Relaxed crystal structures

Cr2NiIn (P4mm), relaxed in r2SCAN:
{"group": "P4mm", "cell": {"a": 3.112, "c": 6.062}, "sites": [["Cr", "1a", 0, 0, 0], ["Cr", "1b", 0.5, 0.5, 0.2083], ["Ni", "1a", 0, 0, 0.4472], ["In", "1b", 0.5, 0.5, 0.6918]]}

Cr2NiIn (F-43m), relaxed in r2SCAN:
{"group": "F-43m", "cell": {"a": 6.204}, "sites": [["In", "4a", 0, 0, 0], ["Cr", "4b", 0.5, 0.5, 0.5], ["Cr", "4c", 0.25, 0.25, 0.25], ["Ni", "4d", 0.75, 0.75, 0.75]]}

Cr2NiIn (C2/m), relaxed in r2SCAN:
{"group": "C2/m", "cell": {"a": 54.746, "b": 4.244, "c": 5.176, "beta": 90.53}, "sites": [["Ni", "2a", 0, 0, 0], ["Ni", "2c", 0, 0, 0.5], ["In", "4i", 0.5143, 0, 0.7514], ["In", "4i", 0.0413, 0, 0.2546], ["Ni", "4i", 0.042, 0, 0.7546], ["In", "4i", 0.5701, 0, 0.757], ["Ni", "4i", 0.0828, 0, 0.018], ["Ni", "4i", 0.0829, 0, 0.5001], ["In", "4i", 0.6018, 0, 0.2581], ["In", "4i", 0.1235, 0, 0.7674], ["Ni", "4i", 0.1285, 0, 0.2709], ["Cr", "4i", 0.6513, 0, -0.0044], ["Cr", "4i", 0.6511, 0, 0.4896], ["Cr", "4i", 0.1728, 0, 0.1552], ["Cr", "4i", 0.1728, 0, 0.6527], ["Cr", "4i", 0.695, 0, 0.3275], ["Cr", "4i", 0.6949, 0, 0.8268], ["Cr", "4i", 0.2169, 0, 0.4955], ["Cr", "4i", 0.2169, 0, -0.0049], ["Cr", "4i", 0.739, 0, 0.6657], ["Cr", "4i", 0.739, 0, 0.1653]]}

Cr2NiIn (R-3m), relaxed in r2SCAN:
{"group": "R-3m", "cell": {"a": 4.248, "c": 112.554}, "sites": [["In", "6c", 0, 0, 0.6738], ["Ni", "6c", 0, 0, 0.3504], ["In", "6c", 0, 0, 0.0241], ["Ni", "6c", 0, 0, 0.6976], ["In", "6c", 0, 0, 0.3743], ["In", "6c", 0, 0, 0.722], ["Ni", "6c", 0, 0, 0.3984], ["In", "6c", 0, 0, 0.0719], ["Ni", "6c", 0, 0, 0.7465], ["Ni", "6c", 0, 0, 0.421], ["Cr", "6c", 0, 0, 0.0955], ["Cr", "6c", 0, 0, 0.7688], ["Cr", "6c", 0, 0, 0.4434], ["Cr", "6c", 0, 0, 0.1175], ["Cr", "6c", 0, 0, 0.7917], ["Cr", "6c", 0, 0, 0.466], ["Cr", "6c", 0, 0, 0.1402], ["Cr", "6c", 0, 0, 0.8144], ["Cr", "6c", 0, 0, 0.4887], ["Cr", "6c", 0, 0, 0.1629]]}

Cr2NiIn (C2/m), relaxed in r2SCAN:
{"group": "C2/m", "cell": {"a": 87.406, "b": 4.254, "c": 5.175, "beta": 90.31}, "sites": [["Ni", "2a", 0, 0, 0], ["Ni", "2c", 0, 0, 0.5], ["In", "4i", 0.5089, 0, 0.7508], ["In", "4i", 0.0261, 0, 0.2525], ["Ni", "4i", 0.0261, 0, 0.7524], ["In", "4i", 0.5434, 0, 0.7541], ["Ni", "4i", 0.0522, 0, 0.0059], ["Ni", "4i", 0.0522, 0, 0.504], ["In", "4i", 0.5612, 0, 0.2557], ["In", "4i", 0.078, 0, 0.7579], ["Ni", "4i", 0.0785, 0, 0.2577], ["In", "4i", 0.5961, 0, 0.2586], ["Ni", "4i", 0.104, 0, 0.5189], ["Ni", "4i", 0.104, 0, 0.0018], ["In", "4i", 0.6158, 0, 0.7584], ["In", "4i", 0.1295, 0, 0.267], ["Ni", "4i", 0.1325, 0, 0.7704], ["Cr", "4i", 0.6468, 0, 0.4931], ["Cr", "4i", 0.6467, 0, 0.9872], ["Cr", "4i", 0.1603, 0, 0.6517], ["Cr", "4i", 0.1603, 0, 0.1491], ["Cr", "4i", 0.6741, 0, 0.3226], ["Cr", "4i", 0.6742, 0, 0.8234], ["Cr", "4i", 0.1879, 0, 0.4902], ["Cr", "4i", 0.1879, 0, 0.9906], ["Cr", "4i", 0.7017, 0, 0.6595], ["Cr", "4i", 0.7017, 0, 0.1598], ["Cr", "4i", 0.2155, 0, 0.828], ["Cr", "4i", 0.2155, 0, 0.3282], ["Cr", "4i", 0.7293, 0, 0.9969], ["Cr", "4i", 0.7293, 0, 0.4971], ["Cr", "4i", 0.2431, 0, 0.1655], ["Cr", "4i", 0.2431, 0, 0.6656]]}

Cr2NiIn (Cmm2), relaxed in r2SCAN:
{"group": "Cmm2", "cell": {"a": 5.769, "b": 8.498, "c": 29.807}, "sites": [["In", "4e", 0, 0.3145, 0], ["In", "2a", 0, 0, 0.0707], ["Ni", "2b", 0, 0.5, 0.0711], ["Ni", "4c", 0.25, 0.25, 0.0716], ["In", "4e", 0, 0.3195, 0.1428], ["In", "2a", 0, 0, 0.2143], ["Ni", "2b", 0, 0.5, 0.2143], ["Ni", "4c", 0.25, 0.25, 0.2143], ["In", "4e", 0, 0.3194, 0.2857], ["In", "2a", 0, 0, 0.357], ["Ni", "2b", 0, 0.5, 0.3572], ["Ni", "4c", 0.25, 0.25, 0.357], ["In", "4e", 0, 0.3204, 0.4289], ["In", "2a", 0, 0, 0.489], ["Ni", "2b", 0, 0.5, 0.5031], ["Ni", "4c", 0.25, 0.25, 0.5016], ["Cr", "4d", 0.2498, 0, 0.5702], ["Cr", "4e", 0, 0.2521, 0.57], ["Cr", "2a", 0, 0, 0.6398], ["Cr", "2b", 0, 0.5, 0.6399], ["Cr", "4c", 0.25, 0.25, 0.64], ["Cr", "4d", 0.2499, 0, 0.7102], ["Cr", "4e", 0, 0.25, 0.7102], ["Cr", "2a", 0, 0, 0.7806], ["Cr", "2b", 0, 0.5, 0.7806], ["Cr", "4c", 0.25, 0.25, 0.7805], ["Cr", "4d", 0.2492, 0, 0.8511], ["Cr", "4e", 0, 0.25, 0.8509], ["Cr", "2a", 0, 0, 0.9244], ["Cr", "2b", 0, 0.5, 0.9204], ["Cr", "4c", 0.25, 0.25, 0.9202]]}

Cr2NiIn (C2/m), relaxed in r2SCAN:
{"group": "C2/m", "cell": {"a": 44.265, "b": 4.295, "c": 5.163, "beta": 92.9}, "sites": [["Ni", "2a", 0, 0, 0], ["Ni", "2c", 0, 0, 0.5], ["In", "4i", 0.5179, 0, 0.2578], ["In", "4i", 0.0513, 0, 0.772], ["Ni", "4i", 0.0517, 0, 0.2722], ["In", "4i", 0.5869, 0, 0.2924], ["Ni", "4i", 0.1029, 0, 0.0463], ["Ni", "4i", 0.1032, 0, 0.5428], ["In", "4i", 0.6212, 0, 0.8127], ["Cr", "4i", 0.1525, 0, 0.3092], ["Cr", "4i", 0.1567, 0, 0.8069], ["Cr", "4i", 0.6818, 0, 0.1459], ["Cr", "4i", 0.6821, 0, 0.6418], ["Cr", "4i", 0.2092, 0, 0.988], ["Cr", "4i", 0.209, 0, 0.4854], ["Cr", "4i", 0.7363, 0, 0.8268], ["Cr", "4i", 0.7363, 0, 0.328]]}

Cr2NiIn (P21/m), relaxed in r2SCAN:
{"group": "P2_1/m", "cell": {"a": 5.172, "b": 4.214, "c": 32.304, "beta": 91.02}, "sites": [["Cr", "2e", 0.0583, 0.25, 0.2941], ["Cr", "2e", 0.0856, 0.25, 0.5187], ["Cr", "2e", 0.2431, 0.25, 0.4439], ["Cr", "2e", 0.2733, 0.25, 0.6677], ["Cr", "2e", 0.4001, 0.25, 0.3691], ["Cr", "2e", 0.4282, 0.25, 0.5935], ["Cr", "2e", 0.5689, 0.25, 0.2948], ["Cr", "2e", 0.5856, 0.25, 0.5187], ["Cr", "2e", 0.7432, 0.25, 0.4439], ["Cr", "2e", 0.7726, 0.25, 0.6684], ["Cr", "2e", 0.9006, 0.25, 0.3692], ["Cr", "2e", 0.9277, 0.25, 0.5936], ["Ni", "2e", 0.1139, 0.25, 0.7389], ["Ni", "2e", 0.1434, 0.25, 0.2201], ["Ni", "2e", 0.14, 0.25, 0.9817], ["Ni", "2e", 0.6754, 0.25, 0.2194], ["Ni", "2e", 0.8547, 0.25, 0.8951], ["Ni", "2e", 0.881, 0.25, 0.1382], ["In", "2e", 0.0142, 0.25, 0.0613], ["In", "2e", 0.0782, 0.25, 0.8175], ["In", "2e", 0.3554, 0.25, 0.902], ["In", "2e", 0.3805, 0.25, 0.1493], ["In", "2e", 0.6077, 0.25, 0.7551], ["In", "2e", 0.6454, 0.25, 0.9793]]}
